Relaxed structures from a DFT study of one Ne atom in amorphous SiO2 of low density

They can include metastable forms, forms that only their symmetry keeps from distorting, and reference structures, such as a clean host or a free molecule. Many lattices were held, and may come from another functional. Learned potentials proposed many of the starting structures, and made any amorphous part.

A cell of the film with one added Ne (1 Ne, 72 O and 36 Si atoms), relaxed in r2SCAN+rVV10:
109
Lattice="12.4494 0.5335 -0.5064 0.535 12.3085 0.1234 -0.499 0.114 12.1183" pbc="T T T"
O 7.407 6.507 -0.115
O 11.637 1.932 -0.013
Si 7.801 3.301 0.064
Si 4.287 9.172 0.083
Si 11.598 10.516 0.051
Si 10.793 3.231 0.438
O 9.225 2.828 0.692
O 11.186 6.378 0.666
Si 6.357 5.662 0.803
O 2.932 9.688 0.796
O 10.375 10.086 1.013
O 6.975 4.2 1.133
O 1.244 7.671 1.24
Si 2.069 6.275 1.28
O 5.188 8.562 1.283
O 0.454 10.139 1.509
O 11.491 3.986 1.707
Si 1.708 9.158 1.699
Si 12.004 5.536 1.809
O 1.148 5.141 1.975
O 3.444 6.599 2.085
O 6.04 6.344 2.239
Si 4.831 7.408 2.375
Si 10.306 9.873 2.614
O 8.758 9.588 3.035
O 11.281 8.668 3.067
O 2.156 9.085 3.24
O 11.722 6.118 3.286
O 10.8 11.211 3.411
O 4.644 8.128 3.799
Si 11.701 7.512 4.114
O 3.98 10.668 4.107
O 6.654 10.904 4.053
Si 3.433 9.139 4.221
Si 7.976 10.027 4.384
O 9.539 0.932 4.823
Si 5.282 11.239 4.861
Si 10.403 11.66 4.917
O 4.712 0.525 5.045
O 0.706 7.249 5.269
O 10.597 7.478 5.299
O 7.518 8.76 5.261
O 9.027 10.877 5.303
O 7.045 1.651 5.566
O 2.94 8.654 5.665
O 9.046 3.326 5.767
Si 8.633 1.764 5.861
O 11.577 11.301 5.959
Si 5.624 1.223 6.203
O 5.239 10.451 6.284
Si 1.72 7.876 6.373
O 4.851 2.496 6.824
O 7.559 5.272 6.819
Si 10.219 7.05 6.811
O 10.124 5.437 6.912
Si 7.461 8.476 6.851
Si 8.899 4.403 6.961
O 6.223 7.455 7.113
O 0.954 9.011 7.23
Si 12.497 10.801 7.174
O 2.332 6.662 7.258
O 8.867 7.794 7.277
O 8.934 1.217 7.37
O 6.429 12.409 7.483
Ne 11.867 2.916 7.577
O 5.202 5.001 7.686
Si 6.452 5.989 7.749
O 7.243 9.82 7.75
Si 5.993 10.851 7.66
O 11.382 7.453 7.833
O 2.933 4.029 7.913
Si 4.497 3.579 7.973
O 0.968 11.488 8.276
O 8.795 3.61 8.371
Si 2.404 5.496 8.388
O 11.609 10.278 8.443
Si 8.687 2.033 8.757
O 0.906 5.283 8.946
O 5.005 10.721 8.92
O 7.223 1.638 9.31
O 6.853 6.267 9.291
O 4.946 2.954 9.409
Si -0.089 6.41 9.511
O 3.354 5.978 9.613
Si 12.399 9.7 9.75
O 9.83 1.738 9.828
Si 1.393 11.672 9.849
O 0.684 7.758 9.969
O 2.954 12.078 9.97
Si 5.851 1.818 10.158
Si 4.479 11.55 10.208
O 4.954 0.482 10.315
O 11.634 6.366 10.292
O -0.102 0.419 10.501
O 9.087 6.58 10.606
O 1.141 10.228 10.565
Si 7.595 5.977 10.675
Si 10.943 1.108 10.797
O 7.588 4.365 10.893
O 11.367 9.546 10.989
Si 3.362 6.428 11.151
O 3.52 8.046 11.19
O 10.351 4.378 11.312
Si 10.435 5.989 11.255
O 10.845 12.025 11.425
O 4.493 10.53 11.465
O 6.334 2.228 11.658
O 1.987 5.96 11.893
O 4.543 5.677 11.973

A cell of the film with one added Ne (1 Ne, 72 O and 36 Si atoms), relaxed in r2SCAN+rVV10:
109
Lattice="12.4494 0.5335 -0.5064 0.535 12.3085 0.1234 -0.499 0.114 12.1183" pbc="T T T"
O 7.382 6.501 -0.14
O 11.614 1.927 -0.038
Si 7.776 3.296 0.039
Si 11.573 10.511 0.027
Si 4.263 9.166 0.059
Si 10.769 3.225 0.414
O 11.162 6.372 0.642
O 9.201 2.822 0.666
Si 6.332 5.656 0.778
O 2.907 9.68 0.771
O 10.349 10.081 0.988
O 6.952 4.195 1.108
O 1.218 7.663 1.216
Si 2.044 6.268 1.256
O 5.164 8.557 1.259
O 0.429 10.133 1.485
O 11.465 3.981 1.683
Si 1.683 9.15 1.674
Si 11.98 5.529 1.785
O 1.125 5.134 1.952
O 3.42 6.592 2.059
O 6.015 6.339 2.214
Si 4.806 7.402 2.35
Si 10.281 9.868 2.589
O 11.255 8.662 3.043
O 8.733 9.584 3.01
O 2.131 9.079 3.215
O 11.697 6.112 3.262
O 10.776 11.205 3.387
O 4.618 8.121 3.775
O 6.631 10.901 4.03
Si 11.676 7.506 4.09
O 3.957 10.662 4.08
Si 3.408 9.134 4.196
Si 7.952 10.022 4.359
O 9.513 0.926 4.798
Si 5.257 11.234 4.836
Si 10.379 11.654 4.892
O 4.686 0.52 5.021
O 0.682 7.243 5.244
O 7.494 8.755 5.236
O 10.574 7.473 5.276
O 9.004 10.87 5.279
O 7.019 1.644 5.54
O 2.914 8.652 5.64
O 9.022 3.32 5.742
Si 8.607 1.758 5.836
O 11.553 11.295 5.934
Si 5.598 1.218 6.178
Si 1.696 7.871 6.347
O 5.213 10.447 6.26
O 4.828 2.491 6.799
O 7.535 5.266 6.794
Si 10.195 7.044 6.788
Si 7.437 8.471 6.826
Si 8.874 4.397 6.936
O 10.101 5.431 6.888
O 6.198 7.45 7.088
Si 12.472 10.795 7.15
O 2.311 6.657 7.231
O 0.928 9.002 7.206
O 8.908 1.211 7.345
O 8.842 7.788 7.252
O 6.404 12.404 7.458
Si 5.968 10.845 7.635
O 5.178 4.996 7.663
Si 6.428 5.984 7.725
O 7.219 9.815 7.724
O 11.355 7.449 7.812
Si 4.473 3.575 7.948
O 2.911 4.026 7.887
O 8.772 3.604 8.346
O 0.945 11.48 8.25
Si 2.382 5.492 8.362
O 11.584 10.274 8.419
Si 8.661 2.027 8.732
O 0.882 5.282 8.92
O 4.981 10.716 8.896
O 7.198 1.631 9.287
O 6.831 6.263 9.265
O 4.925 2.95 9.383
Si -0.112 6.406 9.487
O 3.331 5.973 9.588
Si 12.373 9.696 9.726
O 9.805 1.733 9.803
Si 1.368 11.667 9.823
O 0.66 7.755 9.945
O 2.929 12.073 9.945
Si 5.826 1.813 10.134
Si 4.453 11.545 10.184
O 4.928 0.477 10.291
O 11.613 6.36 10.269
O -0.128 0.418 10.47
O 1.113 10.226 10.543
O 9.064 6.575 10.583
Ne 2.054 2.954 10.741
Si 7.572 5.972 10.651
Si 10.92 1.104 10.771
O 7.564 4.36 10.868
O 11.341 9.541 10.964
Si 3.337 6.421 11.127
Si 10.412 5.984 11.231
O 3.496 8.039 11.166
O 10.328 4.372 11.288
O 4.467 10.525 11.441
O 10.823 12.02 11.399
O 6.309 2.224 11.634
O 4.519 5.67 11.949
O 1.962 5.954 11.868

A cell of the film with one added Ne (1 Ne, 72 O and 36 Si atoms), relaxed in r2SCAN+rVV10:
109
Lattice="12.5069 0.0057 0.1266 0.0006 11.9632 -0.1631 0.1262 -0.1593 12.4645" pbc="T T T"
O 10.323 1.183 0.107
Si 12.25 10.344 0.179
O 6.249 5.513 0.267
O 3.654 3.162 0.618
Si 6.981 1.171 0.677
Si 3.832 1.562 0.714
Si 7.499 6.387 0.804
O 0.583 11.523 0.803
O 5.396 1.216 1.103
O 3.257 5.654 1.137
Si 2.491 7.074 1.128
Si 12.114 5.758 1.188
O 0.899 6.723 1.2
O 11.243 9.569 1.185
Si 9.775 1.117 1.65
O 8.548 5.424 1.571
O 2.816 0.93 1.784
O 8.157 1.342 1.779
O 10.875 6.557 1.855
O 7.05 7.543 1.862
O 12.264 4.349 1.988
Si 1.601 11.908 2.013
O 10.138 11.676 2.216
O 2.974 8 2.35
O 10.529 2.313 2.402
Si 10.285 10.069 2.399
O 8.798 9.42 2.462
O 2.243 10.539 2.563
Si 9.636 5.909 2.685
Si 11.284 3.579 3.031
Si 7.926 8.191 3.072
O 0.754 0.717 3.308
Si 2.413 9.144 3.344
O 10.171 4.651 3.541
O 8.96 7.044 3.611
O 11.044 9.601 3.738
O 0.982 8.617 3.857
O 12.205 3.065 4.234
O 6.944 8.59 4.286
Si 0.339 1.653 4.548
O 3.409 9.365 4.583
Si 12.164 9.079 4.761
O 11.741 0.877 5.541
O 1.606 2.004 5.481
O 11.666 7.809 5.623
O 12.518 10.331 5.746
O 9.981 10.992 5.822
Si 6.802 8.942 5.86
O 7.423 10.428 6.068
Si 3.735 9.511 6.153
Si 11.47 11.49 6.192
O 5.261 8.996 6.334
O 3.493 11.046 6.629
O 7.677 7.901 6.773
Si 8.761 10.844 6.855
Si 1.76 2.436 7.03
O 2.744 8.602 7.034
Si 11.721 7.265 7.149
O 1.86 4.027 7.202
O 12.301 5.747 7.254
O 3.048 1.606 7.562
O 10.198 7.292 7.676
O 8.587 0.29 7.767
O 11.556 11.761 7.788
O 0.47 1.997 7.918
Si 8.826 8.099 7.925
O 0.251 8.189 7.895
O 9.139 9.693 7.943
Si 3.015 0.039 8.003
Si 1.047 5.168 8.002
O 2.106 6.377 8.218
Si 1.849 7.981 8.21
O 1.523 11.679 8.415
Si 0.159 0.606 8.685
O 4.016 11.788 9.059
Si 8.397 0.47 9.348
O 0.502 4.605 9.441
O 8.305 7.621 9.363
O 7.921 1.996 9.55
O 2.296 8.63 9.641
O 7.311 11.328 9.668
Ne 9.796 4.779 9.755
O 9.706 0.179 10.209
O 12.15 0.935 10.317
O 5.476 1.639 10.391
O 6.623 4.1 10.375
O 6.127 6.711 10.496
Si 4.546 0.328 10.63
Si 6.819 2.522 10.595
O 1.004 6.748 10.743
Si 7.467 7.618 10.721
Si 0.701 5.178 10.94
Si 1.814 8.088 11.097
Si 6.816 10.688 11.073
O 5.237 10.981 11.126
Si 10.941 0.285 11.211
O 4.301 4.86 11.212
Si 5.851 5.27 11.187
O 7.11 9.125 11.161
O 11.459 10.786 11.465
O 3.474 0.793 11.742
O 1.863 4.342 11.716
O 0.892 9.163 11.837
O 8.286 6.932 11.949
O 7.334 2.236 12.102
O 11.951 5.184 12.097
O 2.953 7.68 12.182
O 7.463 11.525 12.304
Si 3.324 4.39 12.414

A cell of the film with one added Ne (1 Ne, 72 O and 36 Si atoms), relaxed in r2SCAN+rVV10:
109
Lattice="12.5069 0.0057 0.1266 0.0006 11.9632 -0.1631 0.1262 -0.1593 12.4645" pbc="T T T"
O 10.315 1.186 0.091
O 6.243 5.52 0.25
Si 12.246 10.347 0.165
O 3.647 3.168 0.612
Si 6.975 1.173 0.664
Si 3.827 1.567 0.703
Si 7.491 6.395 0.787
O 0.579 11.524 0.792
O 5.391 1.22 1.09
O 3.255 5.661 1.123
Si 2.486 7.08 1.113
Si 12.11 5.761 1.174
O 0.895 6.725 1.186
O 11.236 9.572 1.168
Si 9.77 1.12 1.634
O 8.543 5.433 1.55
O 2.814 0.929 1.771
O 8.152 1.344 1.765
O 10.871 6.561 1.839
O 7.043 7.549 1.848
O 12.258 4.353 1.975
Si 1.594 11.915 2.003
O 10.134 11.679 2.202
O 2.966 8.01 2.333
O 10.527 2.314 2.385
O 8.792 9.425 2.45
Si 10.28 10.073 2.384
O 2.229 10.548 2.565
Si 9.629 5.914 2.666
Si 11.276 3.583 3.016
Si 7.919 8.195 3.059
O 0.745 0.736 3.289
Si 2.407 9.147 3.335
O 10.158 4.654 3.521
O 8.954 7.049 3.594
O 11.042 9.604 3.721
O 0.978 8.616 3.852
O 12.192 3.076 4.226
O 6.938 8.592 4.273
Si 0.331 1.665 4.533
O 3.408 9.364 4.57
Si 12.158 9.082 4.75
O 11.738 0.885 5.528
O 1.601 2.014 5.463
O 11.655 7.814 5.612
O 12.51 10.336 5.732
Si 6.797 8.944 5.847
O 9.974 11.005 5.802
Si 3.731 9.51 6.141
O 7.418 10.43 6.056
Si 11.464 11.498 6.176
O 5.258 8.998 6.324
O 3.487 11.044 6.617
O 7.674 7.903 6.759
Si 8.758 10.848 6.839
Si 1.759 2.439 7.013
O 2.738 8.601 7.019
Si 11.716 7.264 7.136
O 1.862 4.03 7.189
O 12.299 5.746 7.237
O 3.045 1.605 7.543
O 10.193 7.286 7.665
O 8.58 0.291 7.755
O 11.548 11.769 7.772
O 0.47 2.001 7.902
Si 8.824 8.102 7.91
O 0.246 8.188 7.881
O 9.143 9.694 7.921
Si 3.008 0.04 7.989
Si 1.045 5.169 7.988
Ne 10.281 3.105 8.229
O 2.102 6.378 8.206
Si 1.844 7.982 8.196
O 1.515 11.682 8.401
Si 0.152 0.611 8.669
O 4.006 11.791 9.048
Si 8.388 0.468 9.337
O 8.3 7.63 9.349
O 0.497 4.607 9.427
O 7.914 1.994 9.539
O 2.289 8.634 9.626
O 7.298 11.329 9.653
O 9.695 0.17 10.199
O 12.137 0.944 10.299
O 5.467 1.644 10.375
O 6.62 4.101 10.361
O 6.122 6.71 10.474
Si 4.535 0.335 10.617
Si 6.812 2.523 10.582
O 0.998 6.751 10.727
Si 7.457 7.623 10.704
Si 0.698 5.181 10.925
Si 1.808 8.091 11.081
O 7.09 9.128 11.143
Si 6.803 10.692 11.06
O 5.225 10.99 11.117
Si 10.933 0.288 11.196
O 4.297 4.859 11.197
Si 5.846 5.272 11.17
O 11.46 10.792 11.45
O 3.465 0.806 11.729
O 1.86 4.346 11.703
O 0.887 9.165 11.823
O 8.277 6.943 11.934
O 7.328 2.237 12.089
O 11.948 5.185 12.082
O 2.947 7.683 12.166
O 7.456 11.526 12.29
Si 3.321 4.394 12.403

A cell of the film with one added Ne (1 Ne, 72 O and 36 Si atoms), relaxed in r2SCAN+rVV10:
109
Lattice="12.5069 0.0057 0.1266 0.0006 11.9632 -0.1631 0.1262 -0.1593 12.4645" pbc="T T T"
O 10.321 1.182 0.107
Si 12.255 10.345 0.179
O 6.246 5.511 0.268
O 3.654 3.159 0.625
Si 6.981 1.167 0.679
Si 3.832 1.559 0.721
Si 7.496 6.387 0.799
O 0.585 11.524 0.806
O 5.396 1.212 1.106
O 3.255 5.652 1.141
Si 2.493 7.074 1.133
Si 12.114 5.762 1.188
O 0.901 6.725 1.202
O 11.246 9.569 1.184
O 8.549 5.427 1.565
Si 9.775 1.116 1.65
O 2.818 0.927 1.792
O 8.156 1.338 1.781
O 10.875 6.561 1.854
O 7.049 7.544 1.857
O 12.262 4.351 1.985
Si 1.601 11.907 2.018
O 10.14 11.675 2.217
O 10.528 2.313 2.401
O 2.974 7.997 2.357
Si 10.286 10.069 2.397
O 8.799 9.419 2.457
O 2.24 10.536 2.567
Si 9.635 5.911 2.681
Si 11.283 3.58 3.028
Si 7.924 8.192 3.068
O 0.753 0.717 3.312
Si 2.412 9.142 3.349
O 10.169 4.653 3.538
O 8.956 7.045 3.608
O 11.044 9.599 3.737
O 0.981 8.615 3.863
O 12.205 3.067 4.232
O 6.941 8.594 4.279
Si 0.337 1.656 4.548
O 3.408 9.367 4.587
Si 12.163 9.081 4.764
O 11.738 0.882 5.542
O 1.604 2.007 5.481
O 11.663 7.815 5.632
O 12.517 10.336 5.745
O 9.979 10.995 5.821
Si 6.801 8.944 5.854
O 7.422 10.429 6.066
Si 3.735 9.512 6.157
Si 11.468 11.494 6.192
O 5.262 8.998 6.334
O 3.494 11.047 6.633
O 7.68 7.901 6.762
Si 8.759 10.844 6.855
Si 1.759 2.438 7.03
O 2.744 8.605 7.038
O 1.861 4.029 7.203
Si 11.72 7.269 7.157
O 12.303 5.752 7.258
O 3.046 1.607 7.564
O 10.197 7.291 7.684
O 8.584 0.288 7.769
O 11.552 11.765 7.788
O 0.467 2.001 7.917
Si 8.822 8.098 7.922
O 0.252 8.191 7.904
O 9.136 9.691 7.942
Si 3.012 0.041 8.006
Si 1.049 5.171 8.004
O 2.108 6.379 8.22
Si 1.851 7.984 8.215
O 1.519 11.682 8.415
Si 0.155 0.61 8.684
O 4.009 11.788 9.065
Si 8.394 0.465 9.351
O 0.503 4.609 9.443
O 8.283 7.617 9.352
O 7.917 1.991 9.554
O 2.302 8.633 9.645
O 7.307 11.324 9.669
O 9.702 0.171 10.213
O 12.144 0.94 10.315
O 5.472 1.637 10.397
O 6.618 4.096 10.378
O 6.115 6.707 10.497
Si 4.54 0.327 10.635
Si 6.816 2.518 10.599
O 1.025 6.744 10.748
Si 7.455 7.615 10.716
Ne 10.856 7.945 10.747
Si 0.707 5.178 10.943
Si 1.824 8.089 11.102
Si 6.811 10.685 11.074
O 5.232 10.979 11.129
Si 10.939 0.285 11.212
O 4.296 4.855 11.216
Si 5.845 5.266 11.188
O 7.102 9.121 11.16
O 11.468 10.79 11.465
O 3.47 0.791 11.75
O 1.861 4.334 11.723
O 0.9 9.164 11.84
O 8.279 6.93 11.942
O 7.334 2.233 12.105
O 11.953 5.192 12.095
O 2.961 7.684 12.191
O 7.461 11.522 12.304
Si 3.322 4.386 12.421

A cell of the film with one added Ne (1 Ne, 72 O and 36 Si atoms), relaxed in r2SCAN+rVV10:
109
Lattice="12.5069 0.0057 0.1266 0.0006 11.9632 -0.1631 0.1262 -0.1593 12.4645" pbc="T T T"
O 10.322 1.183 0.109
Si 12.249 10.353 0.174
O 6.256 5.514 0.264
O 3.646 3.164 0.629
Si 6.982 1.169 0.67
Si 3.83 1.564 0.719
Si 7.503 6.392 0.799
O 0.582 11.529 0.802
O 5.398 1.222 1.097
O 3.266 5.662 1.136
Si 2.497 7.081 1.129
Si 12.119 5.766 1.194
O 0.907 6.727 1.207
O 11.235 9.58 1.176
O 8.557 5.434 1.564
Si 9.774 1.12 1.651
O 2.823 0.923 1.791
O 8.155 1.342 1.775
O 10.883 6.566 1.863
O 7.053 7.547 1.858
O 12.264 4.354 1.989
Si 1.599 11.911 2.015
O 10.137 11.682 2.224
O 10.525 2.319 2.401
O 2.979 8.008 2.35
Si 10.285 10.075 2.399
O 8.798 9.425 2.468
O 2.228 10.54 2.572
Si 9.639 5.916 2.685
Si 11.282 3.584 3.031
Si 7.924 8.193 3.072
O 0.751 0.729 3.304
Si 2.414 9.145 3.349
O 10.169 4.657 3.541
O 8.958 7.048 3.611
O 11.055 9.6 3.729
O 0.988 8.607 3.87
O 12.2 3.071 4.236
O 6.937 8.586 4.283
Si 0.338 1.66 4.546
O 3.413 9.371 4.585
Si 12.167 9.078 4.762
O 11.743 0.88 5.539
O 1.606 2.013 5.478
O 11.659 7.814 5.628
O 12.52 10.334 5.744
O 9.982 10.994 5.811
Si 6.8 8.94 5.858
O 7.426 10.424 6.062
Si 3.735 9.513 6.156
Si 11.47 11.492 6.187
O 5.262 8.999 6.338
O 3.491 11.047 6.634
O 7.677 7.899 6.77
Si 8.764 10.841 6.847
Si 1.758 2.44 7.028
O 2.743 8.603 7.033
O 1.863 4.031 7.206
Si 11.72 7.267 7.152
O 12.305 5.75 7.255
O 3.043 1.607 7.562
O 10.197 7.285 7.681
O 8.587 0.282 7.762
O 11.549 11.766 7.783
O 0.464 2.003 7.911
Si 8.826 8.098 7.922
O 0.25 8.191 7.897
O 9.147 9.689 7.932
Si 3.008 0.042 8.005
Si 1.049 5.172 8.006
O 2.108 6.381 8.223
Si 1.849 7.985 8.211
O 1.514 11.685 8.414
Si 0.15 0.613 8.68
O 4.004 11.791 9.065
Si 8.386 0.464 9.342
O 0.5 4.612 9.445
O 8.3 7.629 9.361
O 7.894 1.985 9.527
O 2.297 8.638 9.64
O 7.304 11.319 9.664
O 9.692 0.186 10.214
O 12.137 0.948 10.309
O 5.46 1.646 10.397
O 6.628 4.098 10.373
O 6.126 6.706 10.492
Si 4.534 0.333 10.635
Si 6.812 2.518 10.588
Ne 10.078 3.529 10.662
O 1.007 6.755 10.743
Si 7.46 7.62 10.717
Si 0.705 5.187 10.943
Si 1.816 8.096 11.097
Si 6.806 10.687 11.072
O 5.229 10.988 11.129
Si 10.934 0.292 11.208
O 4.306 4.852 11.215
Si 5.855 5.266 11.185
O 7.09 9.122 11.16
O 11.464 10.795 11.455
O 3.463 0.798 11.749
O 1.867 4.35 11.72
O 0.892 9.169 11.837
O 8.286 6.939 11.944
O 7.343 2.227 12.088
O 11.957 5.197 12.102
O 2.954 7.687 12.183
O 7.459 11.52 12.301
Si 3.327 4.393 12.419

A cell of the film with one added Ne (1 Ne, 72 O and 36 Si atoms), relaxed in r2SCAN+rVV10:
109
Lattice="12.5069 0.0057 0.1266 0.0006 11.9632 -0.1631 0.1262 -0.1593 12.4645" pbc="T T T"
Ne 0.531 2.234 0.159
O 6.253 5.519 0.247
Si 12.235 10.343 0.184
O 3.63 3.178 0.617
Si 6.961 1.183 0.67
Si 3.814 1.578 0.706
Si 7.493 6.4 0.791
O 0.57 11.503 0.827
O 5.377 1.229 1.096
O 3.266 5.674 1.129
Si 2.487 7.087 1.117
Si 12.108 5.77 1.189
O 0.897 6.73 1.196
O 11.208 9.57 1.171
Si 9.755 1.123 1.636
O 8.546 5.441 1.555
O 2.803 0.935 1.772
O 8.136 1.346 1.774
O 10.871 6.572 1.856
O 7.035 7.549 1.853
O 12.254 4.367 1.996
Si 1.594 11.916 2.02
O 10.122 11.685 2.208
O 2.964 8.023 2.332
O 10.518 2.324 2.374
Si 10.261 10.077 2.392
O 8.771 9.435 2.466
O 2.25 10.563 2.591
Si 9.626 5.922 2.676
Si 11.264 3.588 3.021
Si 7.904 8.197 3.068
O 0.745 0.741 3.3
Si 2.407 9.153 3.343
O 10.148 4.658 3.53
O 8.946 7.055 3.603
O 11.029 9.604 3.724
O 0.971 8.628 3.846
O 12.177 3.076 4.23
O 6.917 8.582 4.282
Si 0.326 1.671 4.54
O 3.404 9.351 4.584
Si 12.149 9.084 4.748
O 11.734 0.889 5.531
O 1.592 2.03 5.47
O 11.653 7.813 5.612
O 12.495 10.338 5.734
O 9.957 11.021 5.791
Si 6.785 8.943 5.855
O 7.408 10.429 6.049
Si 3.722 9.511 6.154
Si 11.45 11.501 6.173
O 5.249 9.002 6.342
O 3.471 11.046 6.625
O 7.663 7.905 6.77
Si 8.746 10.854 6.83
Si 1.744 2.446 7.023
O 2.729 8.603 7.032
Si 11.708 7.27 7.139
O 1.852 4.036 7.207
O 12.293 5.753 7.245
O 3.028 1.608 7.551
O 10.185 7.291 7.665
O 8.559 0.29 7.757
O 11.53 11.77 7.769
O 0.449 2.007 7.903
Si 8.819 8.111 7.913
O 0.234 8.196 7.885
O 9.143 9.701 7.909
Si 2.99 0.043 7.996
Si 1.033 5.176 8.001
O 2.09 6.385 8.224
Si 1.83 7.989 8.207
O 1.495 11.688 8.404
Si 0.13 0.615 8.667
O 3.989 11.798 9.055
Si 8.377 0.45 9.341
O 0.481 4.616 9.439
O 8.303 7.658 9.361
O 7.926 1.981 9.563
O 2.274 8.647 9.634
O 7.277 11.317 9.651
O 9.681 0.125 10.199
O 12.107 0.946 10.293
O 5.471 1.641 10.377
O 6.627 4.1 10.354
O 6.131 6.71 10.474
Si 4.526 0.342 10.621
Si 6.814 2.522 10.589
O 0.965 6.772 10.729
Si 7.456 7.634 10.713
Si 0.687 5.199 10.933
Si 1.794 8.098 11.088
Si 6.785 10.694 11.066
O 5.207 10.993 11.124
Si 10.915 0.277 11.196
O 4.309 4.858 11.201
Si 5.857 5.271 11.167
O 7.072 9.131 11.165
O 11.468 10.796 11.46
O 3.456 0.821 11.729
O 1.87 4.39 11.701
O 0.882 9.165 11.847
O 8.28 6.955 11.941
O 7.313 2.255 12.104
O 11.945 5.187 12.1
O 2.94 7.678 12.161
O 7.44 11.541 12.286
Si 3.326 4.411 12.406
O 10.409 1.018 12.551

A cell of the film with one added Ne (1 Ne, 72 O and 36 Si atoms), relaxed in r2SCAN+rVV10:
109
Lattice="12.5069 0.0057 0.1266 0.0006 11.9632 -0.1631 0.1262 -0.1593 12.4645" pbc="T T T"
O 10.335 1.179 0.117
Si 12.267 10.343 0.186
O 6.272 5.503 0.271
O 3.673 3.159 0.635
Si 6.995 1.163 0.686
Si 3.847 1.558 0.734
Si 7.52 6.378 0.81
O 0.604 11.517 0.814
O 5.412 1.21 1.117
O 3.282 5.655 1.144
Si 2.514 7.074 1.14
Si 12.137 5.758 1.2
O 0.923 6.72 1.214
O 11.255 9.57 1.19
O 8.572 5.419 1.576
Si 9.789 1.113 1.66
O 2.834 0.928 1.808
O 8.171 1.337 1.786
O 10.898 6.555 1.868
O 7.068 7.531 1.87
O 12.281 4.345 1.993
Si 1.618 11.903 2.027
O 10.15 11.672 2.228
O 10.546 2.307 2.412
O 2.993 7.997 2.366
Si 10.298 10.065 2.408
O 8.812 9.413 2.474
O 2.258 10.534 2.578
Si 9.657 5.904 2.693
Si 11.303 3.574 3.037
Si 7.941 8.181 3.082
O 0.767 0.71 3.32
Si 2.431 9.14 3.36
O 10.191 4.646 3.548
O 8.978 7.037 3.62
O 11.063 9.594 3.743
O 1 8.613 3.877
O 12.229 3.064 4.239
O 6.956 8.572 4.295
Si 0.358 1.652 4.556
O 3.428 9.364 4.597
Si 12.179 9.077 4.774
O 11.757 0.882 5.55
O 1.626 2 5.489
O 11.677 7.81 5.639
O 12.527 10.333 5.756
O 9.989 11.003 5.814
Si 6.816 8.927 5.869
O 7.438 10.413 6.071
Si 3.751 9.504 6.168
Si 11.478 11.494 6.195
O 5.277 8.986 6.348
O 3.508 11.037 6.649
O 7.693 7.889 6.785
Si 8.777 10.835 6.853
Si 1.777 2.431 7.04
O 2.757 8.594 7.043
O 1.882 4.022 7.214
Si 11.737 7.258 7.163
O 12.324 5.741 7.261
O 3.06 1.596 7.577
O 10.214 7.272 7.692
O 8.593 0.272 7.776
O 11.556 11.767 7.792
O 0.481 1.998 7.923
Si 8.846 8.091 7.932
O 0.266 8.181 7.91
O 9.173 9.681 7.93
Si 3.02 0.03 8.019
Si 1.067 5.163 8.013
O 2.125 6.372 8.231
Si 1.865 7.976 8.222
O 1.522 11.675 8.419
Si 0.161 0.607 8.688
O 4.008 11.776 9.085
Si 8.399 0.447 9.357
O 8.322 7.637 9.376
O 7.907 1.968 9.548
O 0.519 4.603 9.453
O 2.314 8.63 9.65
O 7.321 11.297 9.677
O 9.707 0.17 10.225
O 12.15 0.94 10.318
O 5.472 1.63 10.41
O 6.636 4.085 10.378
O 6.149 6.697 10.498
Si 6.822 2.506 10.602
Si 4.546 0.318 10.651
Si 7.481 7.611 10.732
Ne 9.989 3.597 10.775
O 1.035 6.742 10.754
Si 0.726 5.175 10.951
Si 1.835 8.088 11.107
Si 6.821 10.674 11.088
O 5.243 10.973 11.143
Si 10.948 0.284 11.218
O 4.321 4.852 11.222
Si 5.871 5.258 11.192
O 7.106 9.11 11.188
O 11.482 10.79 11.471
O 1.885 4.335 11.729
O 3.479 0.784 11.769
O 0.904 9.158 11.844
O 8.307 6.924 11.955
O 7.346 2.224 12.106
O 11.976 5.19 12.107
O 2.972 7.687 12.197
O 7.474 11.517 12.313
Si 3.345 4.386 12.427
